Relaxed structures from a DFT study of an O vacancy in amorphous In-Ga-Zn oxide (In:Ga:Zn = 2:1:1)

They can include metastable forms and reference structures, such as a clean host or a free molecule. Learned potentials proposed many of the starting structures, and made any amorphous part.

A periodic cell (Ga18In36O98Zn18, charge +2), relaxed in r2SCAN:
170
Lattice="12.999 0 0 0 12.999 0 0 0 12.999" pbc="T T T"
In 6.651 0.364 0.049
In 7.512 9.354 0.026
Zn 0.899 1.136 0.114
O 5.544 9.901 0.111
In 7.825 3.507 0.24
O 9.598 9.46 0.448
O 7.89 11.67 0.428
O 0.664 10.27 0.576
In 3.659 2.559 0.685
In 10.767 4.929 0.746
In 10.52 1.225 0.87
In 0.851 4.663 0.935
O 8.792 5.176 0.934
In 2.38 11.651 0.937
O 10.744 12.18 0.949
O 5.26 1.353 1.155
In 0.054 8.215 1.179
O 12.18 3.385 1.449
O 4.425 4.51 1.356
O 8.441 0.993 1.64
O 12.326 6.198 1.634
Ga 8.011 6.711 1.686
Zn 3.751 8.01 1.655
O 0.744 12.872 1.732
Zn 5.453 10.708 1.816
In 12.305 11.302 1.96
O 1.904 7.725 2.063
O 7.057 3.514 2.187
Ga 8.364 12.152 2.191
O 7.574 8.695 2.374
O 3.822 11.78 2.398
O 9.679 6.99 2.545
In 9.7 9.117 2.509
O 11.874 9.257 2.54
Ga 5.68 4.645 2.705
O 6.443 6.376 2.702
Zn 4.704 0.601 2.835
O 3.007 2.06 2.786
O 6.623 11.885 2.793
O 1.655 4.835 2.929
O 4.726 9.075 2.939
O 11.085 1.254 2.966
Zn 1.522 0.761 3.233
Ga 12.007 2.828 3.198
O 9.541 11.184 3.255
In 7.838 2.087 3.428
In 11.304 6.265 3.543
Ga 1.718 6.629 3.518
Ga 6.221 8.116 3.523
Ga 2.217 3.355 3.883
Zn 3.714 10.576 3.971
O 0.556 2.349 4.122
O 11.281 4.256 4.056
O 5.951 1.293 4.186
O 12.394 11.358 4.193
O 0.084 7.047 4.314
O 8.556 0.348 4.475
O 5.425 4.359 4.519
In 10.657 12.767 4.468
Zn 11.958 9.418 4.597
O 10.079 8.805 4.684
O 2.144 12.803 4.717
O 3.011 6.699 4.781
In 6.609 12.226 4.893
O 8.956 2.997 5.049
O 2.382 9.649 4.984
Zn 9.046 10.355 5.148
O 4.66 11.697 5.242
O 5.866 7.739 5.315
O 7.177 10.183 5.355
Zn 5.338 2.65 5.464
O 2.757 3.622 5.593
In 1.117 11.228 5.569
Zn 5.686 5.848 5.686
O 10.89 6.306 5.789
Zn 0.01 1.924 6.006
In 10.413 4.199 5.997
Ga 3.484 12.875 6.004
Ga 12.643 6.978 6.138
In 3.573 8.245 6.105
O 11.544 0.645 6.174
Zn 2.449 5.399 6.172
Zn 9.601 7.657 6.19
In 8.498 1.441 6.348
O 9.884 11.65 6.293
O 12.451 8.766 6.39
O 4.255 1.401 6.686
Ga 6.719 9.13 6.79
O 7.062 12.877 6.841
O 6.778 2.526 6.932
O 12.007 3.325 7.129
O 0.771 5.94 7.072
O 1.34 1.305 7.16
O 2.626 11.759 7.208
Zn 2.731 2.551 7.316
O 8.228 8.113 7.321
O 0.002 11.384 7.342
O 3.588 6.401 7.412
O 6.104 5.269 7.484
Ga 11.338 12.2 7.453
O 9.101 4.566 7.586
O 5.026 8.937 7.584
Ga 7.348 3.995 7.866
O 2.328 8.898 7.863
Zn 0.462 9.506 7.861
O 9.513 0.974 8.111
In 8.508 11.936 8.074
In 5.712 0.944 8.248
Zn 11.275 1.957 8.325
O 7.276 10.273 8.446
In 0.165 4.608 8.604
In 4.444 4.764 8.643
In 3.651 10.458 8.558
In 1.289 12.868 8.619
O 2.478 3.964 8.654
O 10.388 11.141 8.782
In 2.451 7.172 9.038
O 12.152 0.308 9.11
O 11.295 5.473 9.104
O 4.752 12.169 9.099
O 5.154 2.814 9.167
Ga 9.642 4.575 9.423
Zn 5.367 7.782 9.439
In 8.419 8.736 9.412
O 7.324 0.094 9.532
O 7.841 3.591 9.625
O 12.95 9.273 9.667
O 2.51 1.054 9.92
O 10.398 2.859 9.906
Ga 11.304 9.987 9.871
O 2.023 11.319 9.923
O 0.846 6.237 9.952
O 0.304 3.154 10.098
O 4.223 6.262 10.121
O 7.1 7.298 10.075
O 10.337 8.45 10.128
In 8.645 1.6 10.189
O 4.87 9.527 10.27
In 6.359 11.235 10.274
In 2.302 2.963 10.643
Zn 5.982 3.224 10.848
In 11.426 6.727 10.756
Ga 11.558 12.959 10.831
O 9.383 5.702 10.935
O 2.424 8.298 10.997
In 3.493 12.576 11.018
O 8.094 10.197 11.075
O 9.782 0.165 11.313
In 1.072 9.976 11.339
O 11.723 11.144 11.309
In 11.763 3.12 11.463
Ga 7.68 6.219 11.463
Ga 1.359 6.881 11.615
O 4.066 3.474 11.701
O 5.435 12.414 11.718
O 7.266 2.026 11.879
O 6.503 4.847 11.98
Ga 4.181 9.147 11.977
O 12.054 5.087 12.116
O 12.838 7.854 12.117
O 12.204 1.14 12.17
O 3.006 10.586 12.272
In 9.707 11.228 12.322
In 4.355 5.52 12.402
O 2.153 5.699 12.693
O 2.69 0.417 12.815
O 9.982 2.974 12.875
O 4.339 7.538 12.934
O 1.645 2.934 12.969
O 7.596 7.296 12.953

A periodic cell (Ga18In36O98Zn18, charge +2), relaxed in HSE06:
170
Lattice="12.999 0 0 0 12.999 0 0 0 12.999" pbc="T T T"
In 6.633 0.374 0.015
O 1.668 2.923 0.007
In 7.53 9.347 0.009
Zn 0.902 1.129 0.111
O 5.575 9.886 0.108
In 7.851 3.521 0.24
O 7.878 11.719 0.432
O 9.578 9.506 0.462
O 0.661 10.253 0.538
In 3.665 2.58 0.713
In 10.795 4.887 0.746
In 10.519 1.225 0.902
In 2.377 11.635 0.916
O 10.771 12.197 0.944
In 0.871 4.649 0.961
O 8.834 5.167 0.961
O 5.231 1.325 1.124
In 0.031 8.203 1.159
O 4.44 4.516 1.356
O 12.203 3.385 1.469
O 12.317 6.182 1.63
O 8.461 1.006 1.676
Ga 8.043 6.712 1.681
Zn 3.719 7.996 1.654
O 0.761 12.844 1.737
Zn 5.458 10.674 1.824
In 12.317 11.294 1.94
O 1.872 7.73 2.069
O 7.066 3.499 2.171
Ga 8.334 12.176 2.201
O 7.576 8.706 2.369
O 3.808 11.738 2.375
In 9.694 9.139 2.51
O 11.868 9.267 2.506
O 9.676 7.021 2.57
Ga 5.707 4.644 2.695
O 6.472 6.368 2.681
Zn 4.774 0.532 2.811
O 2.999 2.082 2.786
O 6.593 11.908 2.799
O 1.659 4.85 2.943
O 4.726 9.045 2.936
O 11.1 1.255 2.982
Zn 1.543 0.767 3.225
Ga 12.014 2.83 3.214
O 9.522 11.204 3.244
In 7.853 2.099 3.438
In 11.287 6.244 3.528
Ga 1.687 6.643 3.529
Ga 6.232 8.097 3.502
Ga 2.215 3.361 3.89
Zn 3.719 10.564 3.972
O 0.559 2.359 4.135
O 11.262 4.251 4.057
O 5.974 1.305 4.173
O 12.392 11.345 4.184
O 0.043 7.05 4.301
O 8.562 0.354 4.492
O 5.457 4.37 4.507
In 10.657 12.764 4.468
Zn 11.959 9.408 4.591
O 10.075 8.834 4.681
O 2.124 12.822 4.737
O 2.961 6.733 4.809
In 6.611 12.244 4.907
O 2.384 9.675 5.017
O 8.953 2.995 5.058
Zn 9.038 10.378 5.138
O 4.653 11.746 5.192
O 5.941 7.728 5.299
O 7.174 10.221 5.37
Zn 5.346 2.652 5.452
O 2.78 3.634 5.587
In 1.109 11.249 5.566
Zn 5.749 5.846 5.681
O 10.86 6.298 5.774
Zn 0.004 1.917 6.018
In 10.404 4.198 6.001
Ga 3.479 12.881 6.002
Ga 12.613 6.957 6.127
In 3.515 8.248 6.144
O 11.556 0.617 6.171
Zn 2.434 5.401 6.188
Zn 9.589 7.671 6.168
O 9.881 11.655 6.295
In 8.49 1.445 6.35
O 12.461 8.74 6.394
O 4.262 1.397 6.686
Ga 6.71 9.114 6.754
O 7.062 12.889 6.846
O 6.781 2.529 6.931
O 0.715 5.871 7.026
O 11.978 3.316 7.135
O 1.33 1.311 7.183
O 2.633 11.769 7.212
Zn 2.731 2.549 7.298
O 8.225 8.137 7.316
O 0.012 11.373 7.334
O 3.562 6.413 7.437
Ga 11.344 12.176 7.445
O 6.099 5.258 7.49
O 5.014 8.957 7.542
O 9.095 4.558 7.589
Ga 7.342 3.986 7.879
O 2.329 8.902 7.905
Zn 0.451 9.493 7.873
O 9.499 0.977 8.101
In 8.509 11.943 8.067
In 5.714 0.952 8.246
Zn 11.265 1.933 8.322
O 7.281 10.287 8.452
In 3.659 10.472 8.549
In 0.149 4.616 8.614
In 4.442 4.766 8.643
In 1.295 12.869 8.623
O 2.507 3.95 8.653
O 10.386 11.131 8.767
O 12.158 0.293 9.119
O 11.291 5.472 9.129
In 2.49 7.188 9.086
O 4.763 12.169 9.089
O 5.185 2.829 9.169
Ga 9.644 4.558 9.418
Zn 5.388 7.783 9.449
In 8.422 8.762 9.397
O 7.322 0.106 9.523
O 7.856 3.579 9.626
O 12.949 9.33 9.694
O 2.518 1.053 9.919
O 10.402 2.85 9.91
O 0.88 6.224 9.919
Ga 11.288 10 9.896
O 2.046 11.329 9.926
O 0.328 3.183 10.11
O 4.25 6.259 10.121
O 7.123 7.324 10.08
O 10.33 8.452 10.109
In 8.641 1.599 10.185
O 4.862 9.517 10.261
In 6.365 11.24 10.255
In 2.321 2.957 10.624
In 11.354 6.713 10.782
Ga 11.542 12.964 10.835
Zn 5.985 3.233 10.864
O 9.367 5.691 10.926
O 2.398 8.264 11.022
In 3.499 12.578 11.007
O 8.088 10.212 11.079
O 9.768 0.183 11.304
In 1.119 9.968 11.328
O 11.656 11.159 11.322
In 11.77 3.105 11.449
Ga 7.677 6.226 11.458
Ga 1.307 6.846 11.604
O 4.054 3.487 11.708
O 5.435 12.405 11.694
O 7.276 2.04 11.894
O 6.513 4.856 11.991
Ga 4.211 9.144 11.985
O 12.028 5.062 12.099
O 12.786 7.796 12.116
O 12.207 1.146 12.161
O 3.022 10.553 12.278
In 9.686 11.267 12.34
In 4.338 5.52 12.408
O 2.13 5.699 12.701
O 2.663 0.37 12.782
O 9.996 2.958 12.899
O 7.645 7.297 12.95
O 4.338 7.532 12.937

A periodic cell (Ga18In36O98Zn18, charge +2), relaxed in r2SCAN:
170
Lattice="12.999 0 0 0 12.999 0 0 0 12.999" pbc="T T T"
In 10.206 4.593 0.026
Zn 0.772 1.029 0.126
O 7.565 7.212 0.063
In 7.511 9.281 0.071
In 6.397 0.272 0.217
O 9.601 9.503 0.349
O 5.488 9.582 0.369
O 7.79 11.683 0.426
O 1.357 2.788 0.504
O 0.437 10.346 0.475
In 3.424 2.395 0.723
In 0.473 4.646 0.737
O 8.288 4.776 0.692
O 10.779 12.337 0.741
In 2.168 11.581 0.884
In 10.451 1.352 0.969
In 6.571 3.462 0.991
In 0.072 8.248 1.092
O 4.621 4.185 1.265
O 5.288 1.516 1.431
O 11.593 3.34 1.4
O 12.36 6.298 1.442
Ga 8.032 6.371 1.62
O 8.415 0.968 1.731
O 0.589 12.825 1.715
In 12.086 11.233 1.911
O 1.9 7.821 1.975
Zn 5.539 10.468 2.129
O 3.493 10.843 2.185
Ga 8.262 12.119 2.2
O 9.659 6.87 2.296
In 9.666 9.027 2.4
O 7.53 9.061 2.395
O 11.773 9.178 2.43
O 1.599 4.799 2.639
Zn 3.144 8.909 2.844
O 6.522 11.988 2.843
O 2.953 1.904 2.871
O 7.444 3.719 2.924
O 6.757 6.413 2.965
O 10.774 1.403 3.12
O 9.614 11.229 3.076
Zn 1.311 0.721 3.224
Ga 11.788 2.955 3.201
Zn 4.822 1.167 3.291
In 11.36 6.269 3.296
Ga 1.736 6.521 3.289
O 4.934 9.122 3.505
In 8.354 1.994 3.583
Ga 2.071 3.359 3.642
Ga 6.479 8.156 3.639
O 0.414 2.4 3.982
Zn 3.475 11.305 4.04
O 12.415 11.341 4.038
O 11.159 4.383 4.087
Ga 7.128 5.02 4.173
O 0.163 6.844 4.186
O 3.238 6.898 4.268
O 6.376 1.554 4.426
In 10.778 12.75 4.463
O 9.818 8.804 4.557
O 1.944 12.63 4.627
O 8.652 0.156 4.718
O 4.491 12.714 4.749
O 2.574 9.728 4.767
Zn 11.49 9.737 4.91
Zn 8.932 10.537 4.952
In 6.546 12.406 5.008
O 2.836 3.8 5.206
Zn 3.94 5.383 5.212
O 9.137 2.87 5.335
O 5.716 4.605 5.283
O 8.374 5.736 5.37
O 7.139 10.438 5.403
O 6.195 7.816 5.456
In 1.018 10.956 5.507
Zn 5.612 2.738 5.741
In 3.999 8.348 5.689
O 11.001 6.506 5.842
Zn 12.996 2.022 5.94
Zn 9.311 7.491 5.878
O 10.445 11.224 5.946
Ga 3.124 0.268 6.021
In 10.232 4.507 6.017
Ga 12.745 7.117 5.954
O 11.691 0.639 6.124
O 12.815 8.963 6.11
In 8.439 1.357 6.504
Zn 6.904 6.426 6.609
O 4.279 1.603 6.745
O 1.586 1.33 6.827
Zn 2.725 2.893 6.896
O 3.945 6.438 6.915
Ga 6.766 9.405 6.869
O 12.005 3.396 7.047
O 2.686 11.812 7.091
O 6.993 12.859 7.085
O 0.747 6.213 7.153
O 4.956 9.474 7.175
O 6.878 2.533 7.316
O 0.024 11.385 7.341
O 8.096 8.089 7.357
Ga 11.283 12.208 7.365
O 9.745 0.599 7.899
O 9.226 4.545 7.911
O 2.34 8.915 7.859
Zn 0.52 9.528 7.882
O 6.49 5.405 8.133
Zn 11.198 1.968 8.163
Ga 7.534 3.93 8.28
O 2.518 4.179 8.298
In 2.397 6.9 8.282
In 5.617 0.999 8.406
In 0.204 4.618 8.386
In 4.559 4.863 8.372
In 1.258 12.863 8.44
In 3.635 10.465 8.465
O 7.288 10.329 8.554
O 10.306 11.056 8.615
In 8.451 12.102 8.598
O 12.188 0.336 8.963
O 11.498 5.581 9.218
O 4.687 12.177 9.217
O 4.835 2.882 9.276
In 8.302 8.654 9.474
Ga 9.945 4.662 9.607
O 12.771 9.089 9.582
Ga 11.133 9.934 9.74
O 2.442 0.94 9.797
O 10.492 2.852 9.789
O 3.872 6.257 9.758
O 1.852 11.255 9.828
O 7.207 0.281 9.858
O 0.597 3.255 9.897
O 1.107 6.497 9.918
O 7.68 3.401 10.011
In 2.668 2.94 10.109
O 10.272 8.371 10.13
Zn 5.149 7.573 10.166
O 4.8 9.531 10.335
In 12.091 7.125 10.409
O 7.019 7.327 10.36
In 6.244 11.23 10.388
Ga 11.559 12.886 10.64
In 8.626 1.776 10.874
O 9.725 12.928 10.925
Zn 5.854 3.208 10.96
In 3.335 12.497 10.993
O 7.994 10.191 11.118
O 11.736 11.069 11.131
In 12.062 2.945 11.207
O 9.303 5.476 11.152
In 0.773 10.118 11.302
Ga 1.936 6.908 11.515
Ga 7.574 6.041 11.603
O 3.862 3.251 11.776
O 12.354 1.002 11.865
O 6.076 4.99 11.877
O 5.205 12.19 11.94
O 3.63 7.566 12.038
O 0.418 8.012 11.981
O 12.034 4.854 12.064
Ga 4.189 9.349 12.138
O 2.768 10.504 12.151
O 6.95 2.101 12.31
In 9.617 11.289 12.301
O 9.983 2.563 12.368
In 4.138 5.329 12.602
O 2.062 5.472 12.6
O 2.646 0.366 12.843

A periodic cell (Ga18In36O98Zn18, charge +2), relaxed in HSE06:
170
Lattice="12.999 0 0 0 12.999 0 0 0 12.999" pbc="T T T"
Zn 0.779 1.022 0.138
O 7.596 7.202 0.051
In 7.511 9.266 0.062
In 6.36 0.274 0.191
O 5.503 9.594 0.349
O 9.563 9.542 0.36
O 7.777 11.742 0.432
O 1.363 2.784 0.531
O 0.465 10.364 0.453
In 3.425 2.393 0.715
In 0.484 4.637 0.718
O 8.296 4.752 0.713
O 10.8 12.354 0.753
In 2.196 11.579 0.864
In 10.423 1.348 1.034
In 6.578 3.443 1.016
In 0.079 8.267 1.05
O 4.637 4.169 1.231
O 5.27 1.498 1.423
O 11.544 3.329 1.443
O 12.4 6.311 1.387
Ga 8.061 6.363 1.607
O 0.625 12.807 1.721
O 8.417 0.982 1.79
In 12.116 11.241 1.897
O 1.856 7.839 2.005
Zn 5.534 10.445 2.132
O 3.486 10.837 2.188
Ga 8.226 12.135 2.217
O 9.666 6.892 2.303
O 11.761 9.203 2.336
O 7.535 9.049 2.391
In 9.67 9.045 2.401
O 1.559 4.81 2.648
O 2.95 1.922 2.869
O 7.432 3.707 2.94
O 6.779 6.401 2.943
Zn 3.12 8.912 2.861
O 6.502 11.974 2.868
O 9.578 11.236 3.083
Zn 1.319 0.732 3.23
O 10.785 1.389 3.16
Ga 11.768 2.955 3.235
In 11.379 6.217 3.183
Zn 4.816 1.16 3.29
Ga 1.683 6.533 3.303
O 4.928 9.082 3.486
In 8.336 1.999 3.62
Ga 2.052 3.368 3.634
Ga 6.481 8.132 3.615
O 0.405 2.405 3.989
Zn 3.471 11.312 4.039
O 12.396 11.324 4.035
O 11.162 4.409 4.108
Ga 7.118 5.025 4.173
O 0.088 6.825 4.191
O 3.186 6.902 4.28
O 6.365 1.551 4.431
In 10.761 12.735 4.469
O 9.827 8.805 4.558
O 1.946 12.626 4.63
O 8.642 0.165 4.741
O 2.586 9.737 4.787
O 4.489 12.713 4.762
Zn 8.917 10.531 4.932
Zn 11.472 9.75 4.979
In 6.54 12.419 5.022
O 2.817 3.804 5.195
Zn 3.919 5.385 5.211
O 9.153 2.869 5.35
O 5.699 4.604 5.263
O 8.366 5.733 5.371
O 6.201 7.81 5.431
O 7.136 10.465 5.432
In 1.013 10.959 5.483
In 4.032 8.339 5.655
Zn 5.624 2.742 5.752
Zn 9.319 7.488 5.883
Ga 3.126 0.261 6.032
Zn 12.988 2.008 5.95
In 10.22 4.52 6.033
O 10.979 6.495 6.036
Ga 12.709 7.097 5.97
O 10.426 11.229 5.956
O 11.677 0.63 6.118
O 12.827 8.946 6.112
In 8.445 1.362 6.515
Zn 6.91 6.435 6.615
O 4.284 1.597 6.75
O 1.588 1.321 6.825
Zn 2.729 2.885 6.877
O 3.956 6.451 6.906
Ga 6.765 9.418 6.878
O 12.013 3.392 7.064
O 2.689 11.815 7.103
O 6.993 12.873 7.092
O 0.757 6.212 7.155
O 4.955 9.462 7.16
O 6.891 2.532 7.317
O 0.031 11.392 7.311
O 8.075 8.1 7.36
Ga 11.289 12.217 7.364
O 9.736 0.613 7.907
O 9.236 4.519 7.938
O 2.346 8.929 7.93
Zn 0.537 9.544 7.87
O 6.492 5.378 8.119
Zn 11.194 1.968 8.177
Ga 7.543 3.915 8.301
O 2.554 4.173 8.283
In 2.412 6.91 8.261
In 5.623 1 8.405
In 0.209 4.624 8.376
In 4.566 4.872 8.376
In 3.654 10.471 8.446
In 1.261 12.861 8.435
O 7.296 10.339 8.559
O 10.302 11.084 8.616
In 8.446 12.112 8.585
O 12.189 0.32 8.957
O 4.694 12.171 9.207
O 4.851 2.88 9.274
O 11.532 5.579 9.27
In 8.298 8.67 9.473
Ga 9.977 4.658 9.617
O 12.757 9.137 9.567
O 3.878 6.271 9.732
Ga 11.117 9.966 9.746
O 2.457 0.94 9.775
O 10.52 2.855 9.816
O 1.837 11.282 9.841
O 7.211 0.262 9.86
O 0.637 3.283 9.881
O 1.128 6.535 9.902
O 7.679 3.349 10.014
In 2.696 2.929 10.076
O 10.271 8.389 10.092
Zn 5.155 7.579 10.162
In 12.129 7.197 10.325
O 7.032 7.335 10.347
O 4.815 9.538 10.329
In 6.245 11.232 10.383
Ga 11.56 12.878 10.64
In 8.621 1.749 10.891
O 9.732 12.921 10.936
Zn 5.862 3.212 10.967
In 3.328 12.498 10.975
O 7.98 10.198 11.128
O 11.73 11.07 11.14
In 12.116 2.912 11.178
O 9.283 5.431 11.155
In 0.776 10.142 11.294
Ga 1.949 6.922 11.503
Ga 7.571 6.047 11.586
O 12.418 0.987 11.814
O 3.844 3.25 11.766
O 6.062 5.015 11.841
O 0.429 8.036 11.948
O 5.194 12.2 11.91
O 3.644 7.57 12.024
O 12.025 4.745 12.104
Ga 4.199 9.352 12.122
O 2.78 10.503 12.137
O 6.945 2.1 12.332
In 9.596 11.323 12.332
O 9.966 2.48 12.387
In 4.137 5.31 12.584
O 2.071 5.493 12.598
O 2.655 0.36 12.831
In 10.174 4.495 12.981

A periodic cell (Ga18In36O98Zn18), relaxed in r2SCAN:
170
Lattice="12.999 0 0 0 12.999 0 0 0 12.999" pbc="T T T"
O 2.786 0.429 0.016
O 7.628 7.173 0.041
O 5.615 9.927 0.011
Zn 0.901 0.987 0.112
In 10.279 4.58 0.188
In 6.547 0.388 0.285
O 1.379 2.851 0.302
O 9.559 9.441 0.33
O 7.899 11.74 0.383
O 0.64 10.216 0.475
In 3.451 2.496 0.675
In 0.541 4.682 0.781
O 8.374 4.781 0.848
In 10.587 1.298 0.932
In 6.529 3.609 0.915
O 10.784 12.247 0.866
O 4.57 4.309 1.142
In 0.018 8.172 1.097
In 2.528 11.537 1.187
O 5.349 1.646 1.405
O 11.684 3.295 1.397
O 12.246 6.202 1.504
O 8.482 1.013 1.7
Ga 8.02 6.419 1.659
Zn 3.726 8.042 1.715
O 0.663 12.827 1.71
Zn 5.898 10.453 1.862
In 12.298 11.191 1.861
O 1.872 7.747 1.989
Ga 8.389 12.157 2.149
O 9.603 6.936 2.394
O 7.45 9.07 2.376
In 9.638 9.081 2.403
O 11.76 9.195 2.395
O 1.628 4.836 2.717
O 6.593 12.041 2.709
O 2.956 1.977 2.83
O 7.238 3.712 2.937
O 6.641 6.458 2.913
O 4.774 9.137 2.927
O 10.861 1.343 3.085
O 9.578 11.187 3.133
Zn 1.382 0.729 3.204
Zn 4.753 1.101 3.186
Ga 11.803 2.928 3.214
In 11.296 6.269 3.384
Ga 1.721 6.585 3.402
In 8.224 2.009 3.544
Zn 3.557 10.772 3.485
Ga 6.297 8.212 3.59
Ga 2.087 3.384 3.716
O 0.426 2.448 4.009
O 11.035 4.332 4.028
O 12.47 11.33 4.037
Ga 6.978 5.059 4.139
O 0.114 6.854 4.235
O 6.246 1.487 4.396
O 3.192 6.894 4.435
In 10.783 12.718 4.431
O 4.428 12.396 4.455
O 8.619 0.159 4.64
O 9.841 8.808 4.563
O 1.783 0.069 4.914
Zn 11.542 9.735 4.927
O 2.587 9.878 4.866
In 6.517 12.37 4.902
Zn 8.916 10.503 4.999
O 9.038 2.842 5.28
O 2.864 3.727 5.306
O 5.625 4.624 5.32
O 8.228 5.772 5.319
O 7.073 10.376 5.285
Zn 3.827 5.393 5.441
O 5.909 7.871 5.361
In 1.099 11.169 5.482
Zn 5.553 2.73 5.707
O 10.931 6.438 5.779
Zn 9.231 7.444 5.781
Ga 3.372 0.045 5.869
Zn 0.038 1.937 5.937
In 3.687 8.378 5.912
O 10.437 11.212 5.941
In 10.201 4.423 6.002
Ga 12.678 7.064 6.021
O 11.676 0.599 6.108
O 12.707 8.883 6.201
In 8.45 1.292 6.475
Zn 6.729 6.467 6.527
O 4.271 1.466 6.682
Ga 6.681 9.447 6.827
Zn 2.718 2.77 6.982
O 11.908 3.379 7.013
O 6.989 12.793 7.003
O 0.742 6.129 7.144
O 2.756 11.864 7.136
O 6.859 2.479 7.249
O 3.85 6.45 7.152
O 7.974 8.072 7.239
O 4.911 9.485 7.234
O 1.298 1.594 7.305
O 0.077 11.405 7.313
Ga 11.309 12.157 7.377
O 9.138 4.483 7.81
O 2.354 8.854 7.764
O 9.764 0.53 7.862
Zn 0.51 9.531 7.853
O 6.412 5.423 8.097
Zn 11.275 1.891 8.154
Ga 7.434 3.921 8.185
In 5.655 0.932 8.388
O 2.561 4.133 8.405
In 0.084 4.594 8.408
In 2.259 6.9 8.495
O 7.303 10.325 8.479
In 1.315 12.889 8.503
In 4.516 4.866 8.563
In 3.612 10.463 8.563
O 10.359 10.974 8.648
In 8.496 12.049 8.608
O 12.194 0.257 9.018
O 11.294 5.423 9.185
O 5.004 2.844 9.257
In 8.365 8.686 9.336
O 4.751 12.157 9.259
Ga 9.744 4.458 9.583
O 12.919 9.177 9.614
O 7.306 0.338 9.777
O 10.474 2.706 9.787
Ga 11.261 9.872 9.798
O 1.986 11.277 9.845
O 0.482 3.213 9.911
O 7.893 3.555 9.944
O 0.849 6.266 9.885
O 2.437 0.941 9.975
Zn 5.287 7.597 10.027
O 3.953 6.251 10.068
O 10.277 8.339 10.069
In 2.526 2.946 10.19
O 7.141 7.339 10.322
O 4.879 9.486 10.3
In 6.257 11.236 10.499
In 11.607 6.733 10.707
Ga 11.59 12.841 10.698
In 8.661 1.77 10.846
Zn 5.865 3.188 10.966
O 8.078 10.225 11.011
O 9.761 12.941 11
O 2.442 8.458 11.14
In 3.419 12.552 11.134
O 9.436 5.529 11.193
O 11.713 11.036 11.225
In 11.999 2.91 11.263
In 1.009 10.02 11.32
Ga 1.499 6.938 11.472
Ga 7.661 6.032 11.566
O 3.866 3.372 11.694
O 6.205 4.946 11.891
O 5.382 12.536 11.856
O 12.333 0.967 11.986
O 12.866 7.774 12.033
Ga 4.066 9.196 12.028
O 12.022 4.864 12.076
O 7.03 2.194 12.267
O 3.011 10.741 12.288
In 9.705 11.246 12.308
O 10.019 2.59 12.399
In 4.151 5.489 12.427
O 2.036 5.673 12.63
In 7.535 9.206 12.861
O 4.327 7.555 12.969
